Relaxed structures: amorphous Hf45Y28Al27 oxide

A learned potential made each cell by melting and quenching, and DFT then relaxed it at 0 K.

A cell of the glass, with its volume free (Al10Hf16O62Y10), relaxed in r2SCAN+rVV10:
98
Lattice="10.7532 0 0 0 10.7532 0 0 0 10.7532" pbc="T T T"
O 1.371 2.305 0.008
O 9.37 4.588 0.002
O 10.163 10.68 0.25
Y 6.35 7.829 0.322
O 6.875 3.622 0.353
Al 0.266 9.002 0.42
Hf 5.497 1.831 0.489
O 1.798 10.226 0.576
O 1.163 7.519 0.689
Al 7.879 5.055 0.999
Hf 0.338 3.703 1.067
O 4.218 8.199 1.219
O 9.327 2.387 1.331
O 4.612 0.12 1.664
O 4.492 2.925 1.777
O 9.894 8.631 1.848
O 7.678 6.604 1.931
O 2.726 5.962 2.044
O 6.841 1.298 2.17
O 7.003 9.32 2.219
Y 9.434 0.226 2.315
Al 7.951 2.591 2.573
O 1.637 3.266 2.649
O 10.436 4.926 2.561
O 7.634 4.274 2.683
Y 0.679 6.847 2.672
Hf 3.489 4.2 2.769
O 5.103 5.671 2.863
Al 5.904 10.565 2.955
Hf 3.963 7.413 3.068
Hf 8.347 8.136 3.149
Y 2.696 10.649 3.142
O 0.538 10.713 3.382
Al 6.73 5.524 3.55
O 2.166 8.24 3.571
O 4.519 9.35 3.781
O 8.887 1.904 3.915
Y 10.72 3.605 4.344
O 10.041 7.557 4.307
O 8.847 9.888 4.289
O 7.147 7.11 4.39
O 3.831 1.305 4.456
O 6.341 0.238 4.663
O 3.359 4.105 4.746
Hf 0.146 9.463 5.007
O 4.443 7.014 5.085
O 6.492 4.831 5.195
O 1.043 5.482 5.347
Al 2.936 2.517 5.374
O 9.166 4.735 5.374
Hf 8.149 0.67 5.623
O 1.228 2.239 5.575
O 2.065 9.963 5.643
Al 5.137 1.232 5.785
Hf 3.918 8.979 5.799
O 6.66 2.146 6.118
Hf 10.165 6.349 6.098
Hf 6.381 6.692 6.251
O 10.133 0.016 6.41
Y 3.15 5.692 6.44
O 9.199 2.391 6.487
Hf 7.697 3.809 6.464
O 10.723 8.216 6.641
O 3.95 2.394 6.787
O 2.83 7.775 6.898
O 5.667 8.39 6.926
O 4.651 10.628 6.907
O 8.176 6.506 7.153
Hf 0.174 1.718 7.28
O 7.457 10.497 7.4
O 5.365 5.462 7.523
Al 5.889 9.812 7.921
O 10.645 5.758 8.032
Y 1.442 9.035 7.988
O 1.242 3.294 8.056
O 7.586 3.85 8.479
O 1.41 0.503 8.614
O 2.688 5.615 8.641
Y 3.125 2.278 8.797
Al 1.129 4.841 8.821
O 9.83 1.671 9.05
Y 8.746 10.326 9.209
Y 9.111 6.779 9.25
Hf 5.813 4.84 9.393
O 10.545 8.68 9.445
O 2.827 8.36 9.588
O 5.441 9.38 9.581
O 4.769 3.233 9.751
O 7.932 8.502 9.817
O 4.106 0.855 10.039
Hf 8.436 2.77 10.002
O 7.281 1.15 10.149
O 7.305 5.987 10.248
Al 0.858 0.735 10.345
O 4.754 6.14 10.481
Hf 2.781 6.579 10.549
O 1.273 5.005 10.585
Hf 3.778 9.773 10.718

A cell of the glass, with its volume free (Al10Hf17O64Y10), relaxed in r2SCAN+rVV10:
101
Lattice="10.828 0 0 0 10.828 0 0 0 10.828" pbc="T T T"
Al 9.209 5.682 0.096
O 10.081 1.538 0.162
O 3.918 3.693 0.218
Hf 1.169 8.255 0.379
O 4.804 0.417 0.485
O 0.216 10.012 0.514
O 10.765 6.48 0.581
Hf 6.685 10.194 0.555
O 5.099 6.009 0.715
Al 2.457 2.89 0.759
O 6.52 2.955 0.859
O 1.149 4.058 0.896
O 2.856 9.545 0.95
O 8.075 6.141 1.294
Y 3.955 7.486 1.852
O 2.605 1.858 2.134
Y 5.17 4.257 2.056
O 7.068 8.743 2.079
Y 10.011 0.326 2.158
O 7.445 0.396 2.156
Al 7.366 2.208 2.155
Hf 1.05 5.587 2.283
O 1.696 7.652 2.255
Hf 3.619 0.021 2.375
O 3.032 5.471 2.44
O 9.018 2.406 2.605
O 4.687 9.203 2.938
Y 8.727 7.447 2.981
O 10.217 9.172 3.059
O 6.538 3.028 3.464
O 5.172 0.717 3.616
O 10.716 6.485 3.716
O 5.202 5.64 3.792
Hf 6.441 9.841 3.768
O 2.171 10.72 3.752
O 1.318 4.199 3.863
O 3.856 3.253 4.06
O 10.734 1.302 4.162
Hf 1.879 2.042 4.308
Al 9.095 2.158 4.312
Y 1.156 8.661 4.253
O 8.12 5.773 4.393
Hf 3.185 5.133 4.511
O 7.877 8.716 4.651
O 7.987 0.792 4.936
Hf 5.398 2.268 4.934
Al 6.509 5.468 4.934
O 3.195 7.13 4.888
Y 10.033 5.273 5.418
O 9.404 3.271 5.56
O 5.328 9.371 5.593
O 3.483 1.498 5.799
O 6.218 3.928 5.881
O 1.201 2.51 6.08
Al 8.85 8.673 6.083
O 10.478 9.524 6.084
O 2.681 9.303 6.27
O 2.554 4.695 6.362
O 5.86 6.379 6.359
Hf 4.325 7.692 6.502
Al 7.501 0.506 6.639
O 5.858 1.038 6.588
Y 10.413 1.235 6.654
O 9.048 7.014 6.654
O 0.973 7.175 6.708
Hf 4.204 10.66 6.775
O 8.003 9.7 7.295
O 8.393 1.669 7.511
Al 1.813 5.796 7.548
Hf 1.098 9.065 7.492
Y 2.613 2.601 7.694
O 1.314 0.348 7.793
Hf 6.184 4.655 7.79
O 3.292 6.714 8.009
O 4.535 9.104 8.126
O 0.036 5.353 8.188
Al 9.76 6.737 8.221
O 4.565 3.734 8.357
O 10.705 2.463 8.569
O 3.994 0.761 8.684
O 10.269 8.358 8.76
O 9.732 0.135 8.876
Al 8.859 9.491 8.889
O 7.155 3.436 8.979
O 2.197 4.614 8.99
O 5.656 6.115 9.038
O 8.555 6.376 9.43
Hf 8.699 2.128 9.455
O 1.87 9.363 9.452
Hf 0.598 0.522 9.836
Hf 0.448 3.901 9.769
Hf 3.865 5.583 9.818
Y 5.424 2.243 9.932
Hf 3.859 9.863 9.899
O 7.225 0.838 10.055
O 1.902 2.119 10.093
O 7.917 9.061 10.259
O 9.403 4.038 10.406
Y 6.787 7.119 10.614
O 2.74 7.007 10.698
O 5.273 8.752 10.813

A cell of the glass, with its volume free (Al10Hf16O62Y10), relaxed in r2SCAN+rVV10:
98
Lattice="10.8923 0 0 0 10.8923 0 0 0 10.8923" pbc="T T T"
Hf 5.973 3.988 0.039
O 10.763 0.267 0.156
O 4.651 7.924 0.167
O 1.975 6.554 0.308
O 9.23 7.999 0.327
Hf 9.125 1.365 0.617
O 7.213 2.401 0.767
Hf 5.518 9.8 0.781
O 10.182 2.885 1.145
O 4.396 5.07 1.092
O 6.926 5.494 1.105
O 4.73 2.417 1.2
Hf 2.833 8.179 1.257
O 9.744 5.792 1.408
Y 1.696 0.196 1.475
O 3.676 10.066 1.462
O 6.531 8.383 1.89
Hf 3.028 3.698 1.958
Al 10.462 4.297 2.029
Al 6.204 1.817 2.111
Hf 5.533 6.669 2.088
O 1.27 4.569 2.235
O 6.143 0.089 2.272
O 8.798 0.716 2.44
O 1.482 9.165 2.439
O 2.454 1.883 2.542
O 3.703 7.174 2.745
Al 9.613 6.516 3.045
Y 7.752 9.679 3.249
O 6.388 2.622 3.628
O 9.725 4.784 3.683
O 0.23 7.076 3.75
O 8.333 7.41 3.73
O 3.226 4.07 3.977
O 5.989 6.117 3.973
O 9.831 9.794 3.982
Hf 0.694 9 4.215
Y 9.856 1.207 4.326
Y 1.182 5.17 4.519
O 1.037 0.254 4.743
O 0.55 2.96 4.676
Y 2.507 2.003 4.78
O 6.211 8.803 4.96
O 7.55 0.255 5.071
Y 4.423 5.402 5.26
O 2.738 9.136 5.256
O 4.676 0.823 5.397
Al 9.369 4.363 5.425
Hf 7.239 7.012 5.383
Hf 6.359 1.983 5.452
Hf 4.593 9.733 5.611
O 8.838 2.706 5.697
O 2.552 6.373 5.869
O 5.266 3.586 6.148
O 7.989 5.26 6.089
O 10.664 5.231 6.253
O 0.407 8.885 6.267
Al 8.073 10.139 6.441
O 8.535 8.382 6.471
O 9.646 0.242 6.572
Hf 0.886 0.036 6.829
O 5.767 6.456 6.821
O 2.144 1.616 6.946
Hf 2.317 7.972 7.114
O 4.269 8.939 7.343
Al 10.081 8.214 7.356
O 7.168 2.172 7.49
Hf 9.277 1.973 7.72
O 6.877 10.369 7.712
Y 6.497 4.448 7.753
O 0.484 7.116 7.946
Al 0.058 5.26 8.029
O 10.424 3.476 8.149
O 1.73 9.775 8.21
O 0.155 0.921 8.541
O 1.704 4.803 8.651
O 3.138 7.053 8.71
Y 1.549 2.637 8.822
Y 5.281 7.584 8.756
O 9.754 9.069 8.856
Hf 6.625 0.872 9.13
O 5.319 2.572 9.441
O 5.065 5.3 9.395
O 9.946 5.79 9.446
O 8.535 1.447 9.502
O 7.364 7.501 9.536
O 7.544 4.448 9.697
Al 1.055 10.621 9.703
Hf 3.091 5.447 9.964
Al 8.384 8.914 9.978
O 4.98 0.236 10.186
O 2.367 0.97 10.219
Y 0.254 7.571 10.222
Al 4.008 1.761 10.491
O 7.383 10.25 10.549
O 2.914 3.408 10.587
Hf 8.4 6.073 10.669
O 1.576 9.241 10.743

A cell of the glass, with its volume free (Al10Hf16O62Y10), relaxed in r2SCAN+rVV10:
98
Lattice="10.5887 0 0 0 10.5887 0 0 0 10.5887" pbc="T T T"
Hf 0.456 9.819 0.165
Al 7.282 2.446 0.305
Hf 4.134 2.718 0.278
O 3.696 4.723 0.253
Hf 7.311 9.542 0.281
O 1.913 2.535 0.438
Y 3.702 8.77 0.497
Hf 6.898 5.891 0.646
Al 10.232 5.771 0.778
O 9.237 9.559 0.94
O 5.738 1.658 1.064
O 7.128 7.747 1.304
O 10.024 4.184 1.484
O 1.608 8.878 1.545
O 0.412 0.66 1.581
O 8.416 1.819 1.649
O 7.368 4.068 1.689
O 3.215 7.093 1.891
O 3.347 0.624 2.019
O 10.314 6.999 2.017
O 5.545 5.791 2.207
O 3.688 3.099 2.292
Hf 3.588 5.158 2.325
O 4.897 9.339 2.305
O 7.221 10.28 2.284
Hf 1.811 1.896 2.446
Al 8.93 3.273 2.545
Al 1.509 7.242 2.461
Hf 9.281 0.344 2.665
Hf 5.429 0.708 2.821
O 1.644 5.418 2.903
O 10.31 2.302 3.26
Al 9.238 7.022 3.438
Y 6.483 8.267 3.393
Y 2.886 9.574 3.573
Hf 6.395 4.562 3.685
O 7.648 6.285 3.741
O 5.864 2.477 3.926
O 1.295 0.422 4.024
O 8.955 8.712 3.994
O 1.89 3.095 4.137
O 1.673 7.856 4.114
O 8.21 3.544 4.167
O 4.341 4.925 4.287
Al 0.982 4.669 4.413
O 10.139 5.935 4.497
O 4.167 0.448 4.671
O 8.947 0.829 4.73
O 4.572 8.378 4.72
O 6.567 10.544 4.733
Y 3.852 2.654 5.208
Hf 0.407 1.737 5.27
Hf 7.165 2.094 5.566
Al 5.212 9.769 5.644
O 6.514 4.398 5.736
Y 3.637 6.664 5.72
O 0.072 3.729 5.788
O 1.839 5.438 5.774
Y 0.548 7.434 5.891
Hf 8.396 9.704 5.868
Y 8.716 4.94 5.995
O 6.815 8.515 6.193
O 2.186 1.878 6.388
O 5.471 2.222 6.755
O 9.512 8.416 6.907
O 10.338 0.757 6.982
O 2.234 8.066 7.009
O 7.6 0.548 7.134
O 8.264 3.021 7.073
Al 1.088 4.494 7.244
O 4.995 6.487 7.272
O 4.906 9.648 7.365
O 10.426 5.845 7.47
O 7.684 6.161 7.638
Y 6.007 4.644 7.951
O 2.646 4.672 8.136
Hf 6.063 7.95 8.114
Hf 8.988 1.578 8.333
Y 1.813 1.231 8.358
O 0.454 3.165 8.385
Y 5.612 0.785 8.499
Hf 9.219 7.119 8.588
Al 1.924 8.251 8.692
O 7.845 8.54 9.108
O 3.773 1.593 9.272
O 0.264 8.124 9.401
O 2.201 9.822 9.492
O 5.959 6.325 9.615
O 2.941 7.201 9.636
O 10.533 0.981 9.661
Al 2.602 5.479 9.671
O 7.498 0.811 9.796
O 5.969 3.303 9.818
O 5.512 9.286 9.846
O 8.725 3.019 9.863
O 0.927 5.211 10.307
Hf 0.114 3.155 10.355
O 8.818 6.099 10.385

A cell of the glass, with its volume free (Al10Hf16O62Y10), relaxed in r2SCAN+rVV10:
98
Lattice="10.7045 0 0 0 10.7045 0 0 0 10.7045" pbc="T T T"
O 4.808 9.945 0.042
O 10.051 0.889 0.133
O 1.852 8.249 0.125
O 1.437 2.548 0.328
O 4.328 7.297 0.411
O 3.532 4.615 0.513
Hf 8.174 6.102 0.535
O 6.439 5.11 0.771
O 8.87 3.12 1.04
Al 1.839 4.191 0.983
O 5.282 2.119 1.265
Hf 6.138 0.322 1.39
Hf 3.516 8.85 1.377
Hf 0.582 7.527 1.528
O 7.699 9.737 1.482
O 10.062 9.007 1.885
Y 4.785 5.725 2.002
Y 0.11 1.8 2.119
O 1.208 5.652 2.081
O 8.708 5.752 2.437
O 4.458 10.344 2.473
O 1.916 3.311 2.638
Al 8.67 3.969 2.558
O 2.029 8.322 2.73
O 1.707 0.574 3.006
O 4.365 7.648 2.976
Y 3.635 1.935 3.082
O 4.378 4.063 3.281
Hf 8.793 9.71 3.326
O 6.802 0.207 3.384
O 9.326 0.924 3.438
O 10.134 3.513 3.383
O 7.381 3.514 3.603
Hf 0.947 4.701 3.899
O 7.592 8.138 4.003
Y 5.663 9.17 4.01
Al 5.794 3.85 4.245
Al 2.962 7.625 4.188
O 10.516 9.423 4.634
O 1.761 6.457 4.726
O 5.529 2.201 4.834
Hf 1.546 10.512 4.782
Y 7.77 1.64 4.868
O 6.039 5.434 4.934
O 3.169 9.291 4.858
O 10.192 5.554 5.078
Y 8.191 6.345 5.062
O 3.055 1.304 5.205
O 4.071 7.144 5.599
O 1.47 3.687 5.668
O 8.204 10.227 5.664
O 5.461 10.126 5.941
O 0.275 0.785 6.211
O 8.895 3.06 6.282
Hf 4.563 1.523 6.498
Hf 0.646 6.559 6.516
O 9.587 7.597 6.534
Hf 4.031 8.866 6.728
Hf 9.859 9.577 6.71
Hf 0.077 2.667 6.773
O 4.317 3.583 6.795
Hf 5.185 5.829 6.795
O 1.414 8.722 6.758
Al 2.611 3.898 7.033
Al 6.952 10.112 7.033
O 6.747 1.287 7.078
O 7.247 5.425 7.109
O 5.792 7.771 7.231
O 2.582 5.598 7.382
O 3.415 0.002 7.531
O 10.418 4.953 7.693
Hf 8.427 4.15 7.952
O 1.764 2.661 8.051
O 8.298 9.608 8.111
O 5.805 10.155 8.524
O 0.815 7.124 8.623
O 3.527 8.259 8.63
O 9.86 2.4 8.747
O 0.034 10.192 8.678
Al 6.551 1.251 8.838
Hf 1.612 9.003 8.813
O 4.993 5.589 8.856
O 4.821 1.752 9.009
Al 4.132 0.087 9.238
O 7.298 2.954 9.211
Al 10.555 5.81 9.403
Y 5.696 8.019 9.446
Hf 0.92 1.416 9.56
Y 2.93 6.175 9.564
O 8.911 5.092 9.685
O 2.412 0.028 9.865
O 7.454 0.784 10.31
Al 8.751 2.123 10.303
Y 5.3 3.631 10.267
O 1.16 5.051 10.259
Y 8.934 9.529 10.407
O 7.476 7.762 10.515
O 10.015 7.076 10.702
